Relaxed structures from a DFT study of these cases:
- tricarbonyl(trimethylenemethane)ruthenium adsorbed on a full inhibitor layer of methanesulfonic acid (bound by MeSO3H + NH2* → CH3SO3* + NH3; 3.4 per nm²) on amorphous Si3N4 with 4.3 NH2 and 4.3 NH per nm²
- the reaction [CH3O3S]* + Ru(tmm)(CO)3 → [CH3O3S]Ru(tmm)(CO)2* + CO (Ru(tmm)(CO)3 = tricarbonyl(trimethylenemethane)ruthenium) at a full inhibitor layer of methanesulfonic acid (bound by MeSO3H + NH2* → CH3SO3* + NH3; 3.4 per nm²) on amorphous Si3N4 with 4.3 NH2 and 4.3 NH per nm²
- the reaction N-H* + Ru(tmm)(CO)3 → N-Ru(CO)3(tmm·H)* (Ru(tmm)(CO)3 = tricarbonyl(trimethylenemethane)ruthenium) at a full inhibitor layer of methanesulfonic acid (bound by MeSO3H + NH2* → CH3SO3* + NH3; 3.4 per nm²) on amorphous Si3N4 with 4.3 NH2 and 4.3 NH per nm²
- the reaction Ru(tmm)(CO)3 → Ru(tmm)(CO)2* + CO (Ru(tmm)(CO)3 = tricarbonyl(trimethylenemethane)ruthenium) at a full inhibitor layer of methanesulfonic acid (bound by MeSO3H + NH2* → CH3SO3* + NH3; 3.4 per nm²) on amorphous Si3N4 with 4.3 NH2 and 4.3 NH per nm²
- tricarbonyl(trimethylenemethane)ruthenium adsorbed on a full inhibitor layer of methanesulfonic acid (bound by MeSO3H + NH2* → CH3SO3* + NH3; 3.4 per nm²), less one molecule per cell, on amorphous Si3N4 with 4.3 NH2 and 4.3 NH per nm²
- the reaction N-H* + Ru(tmm)(CO)3 → N-Ru(CO)3(tmm·H)* (Ru(tmm)(CO)3 = tricarbonyl(trimethylenemethane)ruthenium) at a full inhibitor layer of methanesulfonic acid (bound by MeSO3H + NH2* → CH3SO3* + NH3; 3.4 per nm²), less one molecule per cell, on amorphous Si3N4 with 4.3 NH2 and 4.3 NH per nm²
- the reaction [CH3O3S]* + Ru(tmm)(CO)3 → [CH3O3S]Ru(tmm)(CO)2* + CO (Ru(tmm)(CO)3 = tricarbonyl(trimethylenemethane)ruthenium) at a full inhibitor layer of methanesulfonic acid (bound by MeSO3H + NH2* → CH3SO3* + NH3; 3.4 per nm²), less one molecule per cell, on amorphous Si3N4 with 4.3 NH2 and 4.3 NH per nm²
- the reaction Ru(tmm)(CO)3 → Ru(tmm)(CO)2* + CO (Ru(tmm)(CO)3 = tricarbonyl(trimethylenemethane)ruthenium) at a full inhibitor layer of methanesulfonic acid (bound by MeSO3H + NH2* → CH3SO3* + NH3; 3.4 per nm²), less one molecule per cell, on amorphous Si3N4 with 4.3 NH2 and 4.3 NH per nm²

They can include metastable forms and reference structures, such as a clean host or a free molecule. Learned potentials proposed many of the starting structures, and made any amorphous part.

A slab (C11H38N42O15RuS4Si31), relaxed in r2SCAN+rVV10 with the first 39 atoms held:
142
Lattice="10.7284 0 0 0.5929 10.8538 0 0 0 27.5" pbc="T T F"
H 2.188 4.547 6
H 5.754 2.33 6.18
H 10.494 4.261 6.169
H 3.997 7.335 6.398
H 6.981 8.052 6.417
H 3.483 2.948 6.589
H 6.258 10.457 6.727
H 5.228 4.859 6.786
Si 1.007 4.577 6.898
H 1.956 8.568 7.009
H 10.335 1.802 7.178
N 3.734 6.919 7.282
Si 5.192 1.868 7.478
N 3.711 2.662 7.536
N 8.811 6.255 7.483
H 2.967 10.382 7.474
N 5.474 0.144 7.553
H 8.732 0.884 7.605
H 11.187 8.916 7.608
N 0.959 6.191 7.706
Si 7.428 7.49 7.714
N 8.138 0.096 7.828
Si 4.791 5.75 7.882
Si 2.231 7.385 7.867
N 10.335 8.554 8.019
N 1.193 3.546 8.275
Si 10.277 6.88 8.401
N 3.258 10.443 8.433
Si 10.619 2.415 8.501
N 6.178 6.616 8.522
Si 6.697 0.455 8.707
N 6.376 2.136 8.839
Si 2.889 3.427 8.774
Si 9.291 9.658 8.783
Si 8.696 4.95 8.914
N 7.897 8.588 8.904
N 9.094 3.269 8.985
N 3.942 4.813 9.137
N 2.371 7.853 9.543
Si 2.262 0.796 9.615
N 0.54 1.139 9.557
Si 3.483 9.261 9.637
Si 7.494 3.036 9.83
N 9.803 5.954 9.783
N 7.27 4.743 9.879
N 3.076 2.269 10.002
N 4.98 8.639 10.028
Si 6.637 8.922 10.04
Si 6.424 6.2 10.213
N 9.64 10.512 10.312
N 7.106 10.534 10.354
Si 3.939 5.084 10.83
N 3.42 10.562 10.807
Si 10.518 0.263 10.888
Si 1.967 7.065 11.101
N 7.046 7.59 11.087
N 5.013 6.287 11.233
N 2.313 5.335 11.293
Si 10.033 5.751 11.446
N 7.763 2.478 11.453
Si 8.43 10.309 11.522
Si 3.661 2.449 11.623
N 4.658 3.789 11.643
Si 4.694 7.935 11.638
N 0.962 9.686 11.608
N 11.11 7.052 11.73
N 10.529 4.119 11.827
N 3.029 7.99 12.135
N 4.744 1.25 12.183
N 10.475 1.364 12.254
Si 9.419 2.784 12.306
Si 1.445 4.236 12.332
Si 4.374 10.693 12.26
Si 10.654 8.562 12.424
N 8.976 8.844 12.367
Si 6.445 1.721 12.459
N 8.711 6.005 12.492
Si 7.946 7.494 12.499
N 2.215 2.702 12.581
H 4.902 4.104 12.579
N 5.265 9.264 12.614
Si 2.132 9.349 12.842
N 7.334 0.342 12.88
Si 1.269 1.377 13.178
H 8.599 5.346 13.26
N 2.922 10.831 13.306
H 5.483 9.124 13.593
H 7.674 0.13 13.808
O 6.266 2.752 13.785
N 9.016 3.267 13.894
O 1.33 4.939 13.886
O 7.046 7.553 13.928
N 0.87 8.764 13.868
O 3.753 5.177 14.223
H 9.764 3.711 14.411
H 8.534 2.624 14.507
H 1.044 8.003 14.516
O 0.855 1.81 14.742
S 2.483 5.363 14.875
O 9.573 0.458 15.23
H 9.225 8.934 15.166
O 4.423 2.074 15.28
S 5.829 2.357 15.251
O 8.501 6.239 15.425
O 2.165 6.665 15.387
S 7.536 7.303 15.417
H 5.547 4.649 15.621
O 4.954 9.837 15.644
O 6.729 1.337 15.721
H 7.67 9.648 15.703
S 10.64 1.188 15.848
H 2.582 3.228 15.827
C 8.356 8.809 15.812
H 1.873 10.144 15.925
H 7.224 4.107 15.953
C 6.167 3.872 16.065
C 2.298 4.213 16.185
O 6.348 7.168 16.202
H 1.266 4.236 16.529
C 1.001 0.06 16.643
O 10.33 2.268 16.735
C 5.138 10.085 16.745
H 8.675 8.718 16.849
H 1.872 0.607 16.999
H 2.976 4.542 16.972
H 5.911 3.722 17.114
H 1.039 10.485 17.477
O 7.797 0.107 18.528
H 5.214 7.589 18.48
C 7.259 10.79 18.534
C 4.216 1.386 18.58
O 3.865 2.478 18.588
H 3.053 8.772 18.551
Ru 5.38 10.422 18.609
C 5.577 8.276 19.233
C 3.475 9.453 19.28
H 6.54 8.04 19.669
H 2.781 10.132 19.762
C 4.649 9.05 19.993
C 5.23 10.064 20.818
H 6.181 9.865 21.297
H 4.575 10.757 21.332

A slab (C11H38N42O15RuS4Si31), relaxed in r2SCAN+rVV10 with the first 39 atoms held:
142
Lattice="10.7284 0 0 0.5929 10.8538 0 0 0 27.5" pbc="T T F"
H 2.188 4.547 6
H 5.754 2.33 6.18
H 10.494 4.261 6.169
H 3.997 7.335 6.398
H 6.981 8.052 6.417
H 3.483 2.948 6.589
H 6.258 10.457 6.727
H 5.228 4.859 6.786
Si 1.007 4.577 6.898
H 1.956 8.568 7.009
H 10.335 1.802 7.178
N 3.734 6.919 7.282
Si 5.192 1.868 7.478
N 3.711 2.662 7.536
N 8.811 6.255 7.483
H 2.967 10.382 7.474
N 5.474 0.144 7.553
H 8.732 0.884 7.605
H 11.187 8.916 7.608
N 0.959 6.191 7.706
Si 7.428 7.49 7.714
N 8.138 0.096 7.828
Si 4.791 5.75 7.882
Si 2.231 7.385 7.867
N 10.335 8.554 8.019
N 1.193 3.546 8.275
Si 10.277 6.88 8.401
N 3.258 10.443 8.433
Si 10.619 2.415 8.501
N 6.178 6.616 8.522
Si 6.697 0.455 8.707
N 6.376 2.136 8.839
Si 2.889 3.427 8.774
Si 9.291 9.658 8.783
Si 8.696 4.95 8.914
N 7.897 8.588 8.904
N 9.094 3.269 8.985
N 3.942 4.813 9.137
N 2.371 7.853 9.543
Si 2.26 0.796 9.615
N 0.539 1.138 9.558
Si 3.48 9.261 9.638
Si 7.492 3.037 9.83
N 9.806 5.954 9.78
N 7.268 4.743 9.876
N 3.076 2.268 10
N 4.979 8.645 10.035
Si 6.637 8.923 10.039
Si 6.424 6.202 10.215
N 9.642 10.507 10.312
N 7.108 10.534 10.352
Si 3.94 5.085 10.83
N 3.415 10.563 10.808
Si 10.518 0.261 10.89
Si 1.966 7.068 11.104
N 7.042 7.594 11.09
N 5.013 6.289 11.233
N 2.314 5.338 11.291
Si 10.034 5.751 11.443
N 7.758 2.479 11.454
Si 8.432 10.304 11.521
Si 3.663 2.449 11.62
N 4.659 3.79 11.644
Si 4.693 7.937 11.643
N 0.96 9.686 11.616
N 11.109 7.052 11.736
N 10.532 4.12 11.826
N 3.028 7.991 12.14
N 4.744 1.247 12.174
N 10.473 1.367 12.251
Si 9.417 2.787 12.303
Si 1.448 4.238 12.329
Si 4.37 10.693 12.261
Si 10.652 8.562 12.435
N 8.973 8.84 12.373
Si 6.445 1.715 12.459
N 8.695 5.991 12.467
Si 7.946 7.488 12.499
N 2.216 2.703 12.574
H 4.898 4.105 12.582
N 5.264 9.265 12.629
N 7.346 0.345 12.873
Si 2.13 9.35 12.852
Si 1.269 1.382 13.172
H 8.604 5.338 13.242
N 2.92 10.836 13.31
H 5.434 9.112 13.616
H 7.606 0.083 13.813
O 6.256 2.711 13.813
N 9.003 3.286 13.883
O 1.341 4.945 13.882
O 7.068 7.527 13.947
N 0.866 8.772 13.879
O 3.767 5.161 14.24
H 9.749 3.722 14.411
H 8.501 2.652 14.488
H 1.025 8.017 14.537
O 0.843 1.838 14.726
S 2.49 5.365 14.874
O 9.542 0.519 15.238
O 4.33 2.047 15.214
S 5.748 2.258 15.243
H 9.027 9.178 15.209
O 8.768 6.398 15.341
O 2.183 6.674 15.374
S 7.644 7.287 15.408
O 6.58 1.175 15.692
H 5.566 4.544 15.704
O 4.403 8.99 15.725
S 10.624 1.24 15.839
H 2.525 3.232 15.827
H 7.383 9.6 15.81
C 8.205 8.888 15.864
H 1.755 10.139 15.941
C 6.127 3.719 16.138
H 7.199 3.907 16.081
C 2.277 4.225 16.187
O 6.52 6.918 16.217
H 1.249 4.285 16.539
C 0.978 0.106 16.633
O 10.331 2.333 16.718
C 4.164 8.714 16.81
H 1.898 0.626 16.891
H 8.569 8.804 16.888
H 2.972 4.539 16.965
H 5.826 3.533 17.169
H 1.055 10.609 17.525
H 5.117 5.942 17.884
O 0.799 7.744 18.212
C 1.912 7.964 18.365
H 6.56 7.799 18.535
Ru 3.771 8.321 18.644
C 4.46 6.187 18.708
H 3.674 5.481 18.951
C 3.618 10.135 19.208
C 5.882 8.027 19.347
O 2.966 0.364 19.58
C 4.955 7.02 19.758
H 6.209 8.761 20.072
C 3.97 7.448 20.702
H 3.173 6.764 20.968
H 4.251 8.169 21.458

A slab (C11H38N42O15RuS4Si31), relaxed in r2SCAN+rVV10 with the first 39 atoms held:
142
Lattice="10.7284 0 0 0.5929 10.8538 0 0 0 27.5" pbc="T T F"
H 2.188 4.547 6
H 5.754 2.33 6.18
H 10.494 4.261 6.169
H 3.997 7.335 6.398
H 6.981 8.052 6.417
H 3.483 2.948 6.589
H 6.258 10.457 6.727
H 5.228 4.859 6.786
Si 1.007 4.577 6.898
H 1.956 8.568 7.009
H 10.335 1.802 7.178
N 3.734 6.919 7.282
Si 5.192 1.868 7.478
N 3.711 2.662 7.536
N 8.811 6.255 7.483
H 2.967 10.382 7.474
N 5.474 0.144 7.553
H 8.732 0.884 7.605
H 11.187 8.916 7.608
N 0.959 6.191 7.706
Si 7.428 7.49 7.714
N 8.138 0.096 7.828
Si 4.791 5.75 7.882
Si 2.231 7.385 7.867
N 10.335 8.554 8.019
N 1.193 3.546 8.275
Si 10.277 6.88 8.401
N 3.258 10.443 8.433
Si 10.619 2.415 8.501
N 6.178 6.616 8.522
Si 6.697 0.455 8.707
N 6.376 2.136 8.839
Si 2.889 3.427 8.774
Si 9.291 9.658 8.783
Si 8.696 4.95 8.914
N 7.897 8.588 8.904
N 9.094 3.269 8.985
N 3.942 4.813 9.137
N 2.371 7.853 9.543
Si 2.263 0.798 9.611
N 0.546 1.153 9.575
Si 3.472 9.266 9.647
Si 7.483 3.035 9.837
N 9.805 5.959 9.784
N 7.273 4.744 9.893
N 3.101 2.258 9.978
N 4.973 8.652 10.048
Si 6.632 8.917 10.04
Si 6.418 6.204 10.219
N 7.117 10.527 10.339
N 9.663 10.528 10.3
Si 3.946 5.088 10.828
N 3.404 10.574 10.814
Si 10.542 0.253 10.909
Si 1.959 7.086 11.113
N 7.043 7.587 11.093
N 5.006 6.299 11.242
N 2.313 5.342 11.271
Si 10.035 5.754 11.448
N 7.738 2.451 11.466
Si 8.455 10.297 11.486
Si 3.696 2.444 11.583
N 4.696 3.781 11.606
N 0.975 9.67 11.615
Si 4.671 7.949 11.658
N 10.524 4.099 11.789
N 11.11 7.048 11.765
N 4.745 1.236 12.173
Si 1.442 4.206 12.247
N 3.013 8.008 12.155
N 10.488 1.365 12.288
Si 9.402 2.768 12.295
N 8.979 8.832 12.325
Si 4.352 10.693 12.267
Si 6.449 1.645 12.474
N 2.237 2.696 12.51
H 4.951 4.086 12.544
N 8.712 6.002 12.499
Si 7.959 7.497 12.497
Si 10.655 8.573 12.472
N 5.262 9.277 12.636
N 7.42 0.327 12.869
Si 2.092 9.356 12.924
Si 1.291 1.41 13.18
H 8.521 5.261 13.173
N 2.917 10.853 13.341
H 5.343 9.12 13.636
H 7.866 10.621 13.697
N 8.923 3.285 13.823
O 1.353 4.889 13.841
O 6.228 2.515 13.939
N 0.814 8.815 13.926
O 3.797 5.081 13.971
O 7.268 7.699 14.033
H 7.992 3.189 14.182
H 9.58 3.57 14.531
S 2.581 5.383 14.646
O 0.965 2.084 14.698
O 6.541 5.471 14.772
O 5.026 7.435 14.884
O 2.37 6.787 14.96
S 6.341 6.872 14.99
O 5.635 0.413 15.11
S 5.753 1.837 15.288
C 10.097 6.424 15.284
O 9.353 5.575 15.477
Ru 0.67 7.809 15.747
O 4.603 2.546 15.762
H 3.028 8.964 15.816
H 2.754 3.474 15.891
O 10.15 0.687 15.981
H 7.991 1.636 15.99
S 0.274 1.833 16.075
C 2.478 4.491 16.134
H 1.743 10.126 16.229
C 7.116 2.182 16.342
H 7.292 3.257 16.342
C 10.043 8.895 16.393
O 10.411 3.079 16.484
H 1.47 4.559 16.534
C 2.187 9.174 16.48
H 2.435 1.001 16.578
C 6.95 7.337 16.574
H 6.93 8.422 16.641
H 7.947 6.943 16.733
H 3.221 4.922 16.804
O 9.166 9.49 16.828
C 1.649 1.503 17.138
H 6.828 1.84 17.334
H 6.252 6.903 17.289
C 0.734 6.933 17.428
H 2.003 2.443 17.546
H 3.823 7.336 17.628
H 4.683 8.852 17.731
H 1.295 0.855 17.938
C 2.563 9.04 17.903
C 3.841 8.297 18.154
O 0.746 6.369 18.424
H 0.874 9.997 18.755
C 1.827 9.505 18.923
H 4.022 8.123 19.216
H 2.13 9.358 19.953

A slab (C11H38N42O15RuS4Si31), relaxed in r2SCAN+rVV10 with the first 39 atoms held:
142
Lattice="10.7284 0 0 0.5929 10.8538 0 0 0 27.5" pbc="T T F"
H 2.188 4.547 6
H 5.754 2.33 6.18
H 10.494 4.261 6.169
H 3.997 7.335 6.398
H 6.981 8.052 6.417
H 3.483 2.948 6.589
H 6.258 10.457 6.727
H 5.228 4.859 6.786
Si 1.007 4.577 6.898
H 1.956 8.568 7.009
H 10.335 1.802 7.178
N 3.734 6.919 7.282
Si 5.192 1.868 7.478
N 3.711 2.662 7.536
N 8.811 6.255 7.483
H 2.967 10.382 7.474
N 5.474 0.144 7.553
H 8.732 0.884 7.605
H 11.187 8.916 7.608
N 0.959 6.191 7.706
Si 7.428 7.49 7.714
N 8.138 0.096 7.828
Si 4.791 5.75 7.882
Si 2.231 7.385 7.867
N 10.335 8.554 8.019
N 1.193 3.546 8.275
Si 10.277 6.88 8.401
N 3.258 10.443 8.433
Si 10.619 2.415 8.501
N 6.178 6.616 8.522
Si 6.697 0.455 8.707
N 6.376 2.136 8.839
Si 2.889 3.427 8.774
Si 9.291 9.658 8.783
Si 8.696 4.95 8.914
N 7.897 8.588 8.904
N 9.094 3.269 8.985
N 3.942 4.813 9.137
N 2.371 7.853 9.543
Si 2.261 0.796 9.614
N 0.539 1.139 9.558
Si 3.482 9.261 9.638
Si 7.494 3.036 9.832
N 9.801 5.955 9.786
N 7.271 4.743 9.881
N 3.076 2.268 10
N 4.98 8.643 10.033
Si 6.638 8.921 10.04
Si 6.423 6.201 10.213
N 9.64 10.514 10.312
N 7.107 10.533 10.353
Si 3.938 5.085 10.83
N 3.416 10.563 10.807
Si 10.518 0.262 10.887
Si 1.965 7.064 11.1
N 7.047 7.588 11.085
N 5.013 6.288 11.231
N 2.31 5.334 11.288
N 7.762 2.48 11.458
Si 10.031 5.752 11.452
Si 8.429 10.31 11.521
Si 3.665 2.45 11.618
N 4.661 3.79 11.64
Si 4.694 7.935 11.641
N 0.961 9.685 11.605
N 11.11 7.053 11.731
N 10.525 4.117 11.831
N 3.029 7.99 12.132
N 4.747 1.249 12.173
N 10.477 1.363 12.256
Si 9.416 2.782 12.312
Si 1.444 4.236 12.33
Si 4.373 10.697 12.256
Si 10.652 8.564 12.428
N 8.973 8.846 12.369
Si 6.445 1.723 12.467
N 8.72 6.014 12.514
Si 7.943 7.497 12.502
N 2.217 2.701 12.575
H 4.902 4.105 12.577
N 5.258 9.269 12.62
Si 2.131 9.347 12.838
N 7.339 0.346 12.88
Si 1.276 1.376 13.166
H 8.585 5.342 13.266
N 2.923 10.829 13.306
H 5.494 9.125 13.593
H 7.633 0.097 13.814
O 6.255 2.735 13.803
N 9.017 3.259 13.902
O 1.336 4.929 13.885
O 7.002 7.568 13.892
N 0.871 8.769 13.866
O 3.762 5.224 14.15
H 9.766 3.698 14.422
H 8.507 2.636 14.513
H 1.042 8.017 14.525
O 0.864 1.809 14.74
S 2.509 5.383 14.842
O 4.423 1.899 15.237
O 9.641 0.392 15.267
S 5.807 2.278 15.258
H 9.06 8.907 15.305
O 2.17 6.677 15.356
S 7.338 7.296 15.419
O 8.262 6.198 15.502
O 6.767 1.312 15.721
H 5.387 4.548 15.651
S 10.719 1.126 15.847
H 2.693 3.25 15.795
H 7.484 9.624 15.789
C 8.158 8.776 15.903
H 2.003 10.146 15.876
H 7.068 4.089 16.04
C 6.022 3.793 16.111
O 6.071 7.202 16.074
C 2.397 4.232 16.155
H 1.38 4.237 16.544
C 1.136 0.042 16.617
O 10.375 2.215 16.738
H 2.001 0.617 16.944
H 3.087 4.585 16.921
H 8.419 8.647 16.954
H 5.734 3.612 17.146
H 1.22 10.438 17.464
H 9.87 5.093 17.609
H 8.095 3.485 18.264
C 10.354 4.898 18.562
H 0.448 5.552 18.826
Ru 10.727 2.699 18.929
C 6.63 6.061 18.881
C 1.875 2.696 18.95
O 3.027 2.729 19.031
O 7.358 6.914 18.992
C 8.597 3.356 19.216
C 9.596 4.292 19.604
C 10.542 0.992 19.69
H 8.055 2.812 19.979
O 11.01 10.839 20.238
C 10.401 3.842 20.719
H 0.516 4.451 21.023
H 9.914 3.296 21.518

A slab (C10H38N42O14RuS4Si31), relaxed in r2SCAN+rVV10 with the first 39 atoms held:
140
Lattice="10.7284 0 0 0.5929 10.8538 0 0 0 27.5" pbc="T T F"
H 2.188 4.547 6
H 5.754 2.33 6.18
H 10.494 4.261 6.169
H 3.997 7.335 6.398
H 6.981 8.052 6.417
H 3.483 2.948 6.589
H 6.258 10.457 6.727
H 5.228 4.859 6.786
Si 1.007 4.577 6.898
H 1.956 8.568 7.009
H 10.335 1.802 7.178
N 3.734 6.919 7.282
Si 5.192 1.868 7.478
N 3.711 2.662 7.536
N 8.811 6.255 7.483
H 2.967 10.382 7.474
N 5.474 0.144 7.553
H 8.732 0.884 7.605
H 11.187 8.916 7.608
N 0.959 6.191 7.706
Si 7.428 7.49 7.714
N 8.138 0.096 7.828
Si 4.791 5.75 7.882
Si 2.231 7.385 7.867
N 10.335 8.554 8.019
N 1.193 3.546 8.275
Si 10.277 6.88 8.401
N 3.258 10.443 8.433
Si 10.619 2.415 8.501
N 6.178 6.616 8.522
Si 6.697 0.455 8.707
N 6.376 2.136 8.839
Si 2.889 3.427 8.774
Si 9.291 9.658 8.783
Si 8.696 4.95 8.914
N 7.897 8.588 8.904
N 9.094 3.269 8.985
N 3.942 4.813 9.137
N 2.371 7.853 9.543
Si 2.26 0.796 9.614
N 0.539 1.139 9.559
Si 3.481 9.261 9.638
Si 7.494 3.036 9.83
N 9.802 5.955 9.785
N 7.27 4.743 9.881
N 3.077 2.267 9.998
N 4.98 8.644 10.035
Si 6.638 8.921 10.041
Si 6.423 6.201 10.214
N 9.642 10.511 10.312
N 7.109 10.533 10.353
Si 3.938 5.086 10.829
N 3.414 10.563 10.808
Si 10.519 0.26 10.889
Si 1.965 7.066 11.102
N 7.045 7.59 11.089
N 5.012 6.289 11.231
N 2.31 5.335 11.287
N 7.763 2.475 11.452
Si 10.031 5.752 11.451
Si 8.432 10.307 11.521
Si 3.667 2.449 11.614
N 4.662 3.789 11.636
Si 4.693 7.935 11.643
N 0.961 9.685 11.61
N 11.11 7.052 11.734
N 10.526 4.118 11.83
N 3.028 7.992 12.135
N 4.747 1.247 12.169
N 10.478 1.363 12.257
Si 9.416 2.783 12.309
Si 1.446 4.236 12.328
Si 4.371 10.696 12.258
Si 10.652 8.562 12.431
N 8.973 8.844 12.37
Si 6.446 1.719 12.457
N 8.715 6.01 12.505
Si 7.942 7.495 12.506
N 2.22 2.701 12.57
H 4.906 4.103 12.573
N 5.259 9.268 12.624
Si 2.13 9.349 12.845
N 7.343 0.346 12.878
Si 1.277 1.379 13.166
H 8.589 5.343 13.264
N 2.923 10.832 13.31
H 5.493 9.123 13.598
H 7.625 0.091 13.814
O 6.253 2.733 13.79
N 9.012 3.261 13.896
O 1.342 4.926 13.884
O 7.019 7.563 13.912
N 0.868 8.771 13.872
O 3.766 5.259 14.129
H 9.75 3.715 14.418
H 8.506 2.637 14.509
H 1.036 8.024 14.537
O 0.874 1.84 14.733
S 2.516 5.386 14.836
O 4.447 1.882 15.246
S 5.826 2.279 15.249
O 9.653 0.436 15.306
H 9.102 8.926 15.277
O 2.159 6.665 15.374
S 7.412 7.281 15.429
O 8.363 6.203 15.466
H 5.374 4.544 15.627
O 6.801 1.329 15.712
H 2.765 3.245 15.752
H 7.524 9.61 15.805
S 10.704 1.226 15.859
C 8.218 8.775 15.897
H 7.074 4.119 15.959
H 1.995 10.263 16.045
C 6.038 3.808 16.076
C 2.444 4.212 16.13
O 6.175 7.151 16.129
H 1.431 4.187 16.527
C 1.115 0.21 16.725
O 10.325 2.371 16.664
H 3.128 4.573 16.899
H 8.509 8.648 16.939
H 1.975 0.81 17.018
H 5.796 3.636 17.124
H 10.246 5.471 17.354
H 1.191 10.67 17.599
H 8.185 4.272 17.915
C 10.623 5.238 18.346
H 0.801 5.748 18.649
Ru 10.571 3.031 18.832
C 8.574 4.075 18.907
C 1.69 2.762 19.006
O 2.829 2.671 19.176
C 9.695 4.832 19.348
C 10.054 1.414 19.646
H 7.88 3.677 19.637
O 9.734 0.467 20.219
C 10.319 4.307 20.541
H 0.503 4.773 20.893
H 9.683 3.895 21.315

A slab (C10H37N43O12RuS3Si31), relaxed in r2SCAN+rVV10 with the first 39 atoms held:
137
Lattice="10.7284 0 0 0.5929 10.8538 0 0 0 27.5" pbc="T T F"
H 2.188 4.547 6
H 5.754 2.33 6.18
H 10.494 4.261 6.169
H 3.997 7.335 6.398
H 6.981 8.052 6.417
H 3.483 2.948 6.589
H 6.258 10.457 6.727
H 5.228 4.859 6.786
Si 1.007 4.577 6.898
H 1.956 8.568 7.009
H 10.335 1.802 7.178
N 3.734 6.919 7.282
Si 5.192 1.868 7.478
N 3.711 2.662 7.536
N 8.811 6.255 7.483
H 2.967 10.382 7.474
N 5.474 0.144 7.553
H 8.732 0.884 7.605
H 11.187 8.916 7.608
N 0.959 6.191 7.706
Si 7.428 7.49 7.714
N 8.138 0.096 7.828
Si 4.791 5.75 7.882
Si 2.231 7.385 7.867
N 10.335 8.554 8.019
N 1.193 3.546 8.275
Si 10.277 6.88 8.401
N 3.258 10.443 8.433
Si 10.619 2.415 8.501
N 6.178 6.616 8.522
Si 6.697 0.455 8.707
N 6.376 2.136 8.839
Si 2.889 3.427 8.774
Si 9.291 9.658 8.783
Si 8.696 4.95 8.914
N 7.897 8.588 8.904
N 9.094 3.269 8.985
N 3.942 4.813 9.137
N 2.371 7.853 9.543
Si 2.263 0.795 9.615
N 0.54 1.136 9.555
Si 3.485 9.262 9.638
Si 7.497 3.029 9.845
N 9.801 5.958 9.788
N 7.275 4.741 9.892
N 3.072 2.266 10.003
N 4.981 8.638 10.028
Si 6.639 8.919 10.037
Si 6.419 6.196 10.209
N 7.101 10.531 10.345
N 9.64 10.518 10.312
Si 3.931 5.093 10.827
N 3.426 10.566 10.812
Si 10.52 0.264 10.884
Si 1.961 7.071 11.1
N 7.052 7.581 11.076
N 5.012 6.289 11.232
N 2.303 5.341 11.287
N 7.795 2.472 11.464
Si 10.038 5.756 11.454
Si 8.421 10.341 11.515
Si 3.678 2.444 11.618
N 4.652 3.79 11.6
Si 4.692 7.935 11.636
N 0.96 9.69 11.611
N 11.105 7.064 11.737
N 10.531 4.12 11.824
N 3.027 7.994 12.131
N 4.748 1.263 12.239
N 10.494 1.364 12.252
Si 9.426 2.773 12.291
Si 1.448 4.231 12.324
Si 4.389 10.701 12.265
Si 10.644 8.577 12.432
N 8.962 8.859 12.371
H 5.027 4.059 12.506
N 8.751 6.035 12.55
Si 7.941 7.504 12.492
Si 6.463 1.784 12.578
N 2.229 2.702 12.589
N 5.268 9.262 12.611
Si 2.137 9.352 12.834
N 7.393 0.389 12.887
Si 1.277 1.372 13.171
H 8.491 5.285 13.188
N 2.931 10.828 13.314
H 5.512 9.127 13.583
H 8.04 10.777 13.78
N 6.214 2.829 13.891
N 9.03 3.257 13.886
O 1.339 4.912 13.892
O 7.007 7.579 13.896
N 0.878 8.772 13.873
O 3.74 5.422 14.104
H 6.821 3.584 14.172
H 5.335 2.827 14.382
H 9.778 3.712 14.394
H 8.579 2.588 14.497
H 1.057 8.011 14.52
O 0.867 1.793 14.747
S 2.51 5.376 14.843
H 9.564 6.933 15.101
O 5.784 10.737 15.176
O 7.179 5.559 15.275
S 7.22 6.991 15.345
O 9.539 0.577 15.393
H 2.911 3.166 15.506
O 2.043 6.556 15.515
H 8.976 8.564 15.571
C 8.872 7.491 15.731
S 10.717 1.211 15.916
H 1.764 10.046 15.87
C 2.613 4.076 16.022
O 6.302 7.688 16.19
C 5.331 0.058 16.302
H 1.65 3.939 16.511
C 1.638 10.838 16.606
H 3.373 4.388 16.737
O 10.559 2.292 16.843
H 9.036 7.239 16.778
H 1.993 0.448 16.869
H 7.692 1.931 16.925
H 8.807 10.419 17.224
H 1.134 10.466 17.497
C 7.228 1.933 17.903
Ru 5.637 0.367 18.15
C 8.337 10.452 18.199
H 6.96 2.903 18.304
C 4.176 1.553 18.454
O 3.314 2.286 18.644
C 7.547 0.876 18.81
C 5.369 9.616 18.763
H 8.461 9.583 18.834
O 4.876 8.658 19.14
C 6.782 0.856 20.018
H 6.501 1.798 20.471
H 6.895 0.017 20.694
